Relaxed surfaces of CdSnGeAsP (P1)

Miller indices refer to the conventional cell with roughly a = 3.9 Å, b = 5.1 Å, c = 6.6 Å, alpha = 112.5°, beta = 90.3°, gamma = 91.3°. A slab's termination, or an adsorbate's site, needn't be the most stable one. Unless it was free, the lattice is the bulk crystal's, which may come from another functional.

A (001) slab (6 As, 6 Cd, 6 Ge, 6 P and 6 Sn atoms), relaxed in r2SCAN with the first 16 atoms held:
30
Lattice="3.9067 0 0 -0.1982 10.1624 0 0 0 32.6258" pbc="T T F"
P 2.94 0.815 11.544
P 2.841 5.896 11.544
Ge 0.875 4.424 11.559
Ge 0.776 9.505 11.559
Cd 3.803 2.56 13.272
Cd 3.704 7.641 13.272
Sn 2.8 4.355 15.243
Sn 2.701 9.436 15.243
As 0.942 1.044 15.313
As 0.843 6.125 15.313
Ge 0.855 1.885 17.641
P 2.821 3.358 17.626
Ge 0.756 6.967 17.641
P 2.722 8.44 17.626
Cd 3.783 0.022 19.354
Cd 3.683 5.103 19.354
Cd 2.825 9.802 8.126
Sn 2.826 6.459 8.986
As 0.936 3.801 9.145
Sn 2.891 2.089 9.277
As 0.862 8.394 9.275
As 0.854 3.592 21.343
Sn 2.723 6.904 21.334
Sn 2.816 1.794 21.363
As 0.761 8.674 21.373
Ge 0.814 4.689 23.589
P 2.818 0.698 23.742
P 2.759 6.083 23.782
Ge 0.674 9.202 23.826
Cd 0.846 2.296 24.526

A (001) slab (3 As, 3 Cd, 3 Ge, 3 P and 3 Sn atoms), relaxed in r2SCAN with the first 5 atoms held:
15
Lattice="3.9067 0 0 -0.0991 5.0812 0 0 0 30.6543" pbc="T T F"
As 0.942 1.044 13.341
Sn 2.8 4.355 13.272
Ge 0.855 1.885 15.67
P 2.821 3.358 15.655
Cd 3.783 0.022 17.382
Sn 2.908 1.919 7.176
As 0.968 3.751 7.178
Ge 0.866 4.435 9.547
P 2.937 0.822 9.583
Cd 3.843 2.572 11.277
Sn 2.839 1.814 19.426
As 0.881 3.605 19.392
Ge 0.795 4.503 21.697
P 2.843 0.912 21.883
Cd 0.883 2.353 23.221

A (01-2) slab (5 As, 5 Cd, 5 Ge, 5 P and 5 Sn atoms), relaxed in r2SCAN with the first 8 atoms held:
25
Lattice="3.9067 0 0 0.2183 9.753 0 0 0 28.35" pbc="T T F"
As 1.18 5.679 11.654
Ge 1.213 9.351 13.527
Sn 3.039 3.134 13.773
Cd 0.135 5.767 14.195
P 3.179 8.208 14.457
As 1.081 1.707 14.823
Ge 1.114 5.378 16.696
Sn 3.158 8.915 16.942
Ge 1.116 7.508 6.955
Sn 2.863 1.323 7.247
P 3.07 6.499 8.088
Cd 2.996 3.977 8.15
As 1.128 9.703 8.312
Ge 1.108 3.553 10.334
Sn 3.134 7.097 10.569
Cd 0.236 9.731 10.98
P 3.078 2.412 11.31
Cd 0.084 1.797 17.441
P 3.09 4.259 17.664
As 1.196 7.473 18.007
Ge 0.945 1.313 20.01
Sn 3.019 4.792 20.21
Cd 3.094 7.591 20.222
P 2.885 0.258 20.919
As 1.053 3.437 21.301

A (011) slab (5 As, 5 Cd, 5 Ge, 5 P and 5 Sn atoms), relaxed in r2SCAN with the first 8 atoms held:
25
Lattice="3.9067 0 0 -0.0789 9.749 0 0 0 28.3002" pbc="T T F"
As 0.863 5.497 11.519
P 2.841 1.891 11.6
Sn 2.722 8.128 13.53
Ge 0.776 4.702 13.863
Cd 3.704 2.177 14.039
As 0.764 9.468 14.689
P 2.742 5.863 14.77
Sn 2.701 2.35 16.7
Sn 2.93 0.085 6.884
Ge 0.97 6.512 7.462
Cd 0.921 3.949 8.068
As 0.968 1.337 8.244
P 2.92 7.589 8.372
Sn 2.834 4.159 10.351
Ge 0.869 0.752 10.64
Cd 3.792 7.963 10.846
Ge 0.678 8.665 17.05
Cd 3.342 6.139 17.297
As 0.754 3.718 17.829
P 2.712 0.115 17.973
Cd 0.839 0.326 20.132
Sn 2.756 6.41 20.097
Ge 0.782 2.995 20.2
P 2.739 4.042 21.155
As 0.808 7.688 21.23

A (110) slab (5 As, 5 Cd, 5 Ge, 5 P and 5 Sn atoms), relaxed in r2SCAN with the first 7 atoms held:
25
Lattice="6.4703 0 0 -1.9807 6.2856 0 0 0 27.6821" pbc="T T F"
Ge 2.932 3.363 11.587
Cd -0.344 4.731 13.127
As 6.269 0.45 13.529
Sn 3.667 0.271 13.939
P 2.871 2.729 13.959
Ge 0.513 2.589 14.555
Cd 3.708 3.957 16.096
As 4.623 2.254 7.156
Cd 6.027 0.16 8.018
Sn 2.087 2.038 7.962
P 1.166 4.438 7.976
Ge -1.104 4.147 8.555
Cd 1.873 5.424 10.223
As 2.196 1.261 10.52
Sn 6.048 1.089 10.968
P 5.237 3.544 10.967
As 1.886 5.921 16.553
P 0.502 2.08 16.934
Sn -0.755 5.86 17.004
Ge 4.63 1.846 17.399
Cd 0.599 3.241 19.475
Sn 3.049 5.415 19.487
As -0.73 5.571 19.674
P 4.496 1.639 19.768
Ge 2.256 1.434 20.547
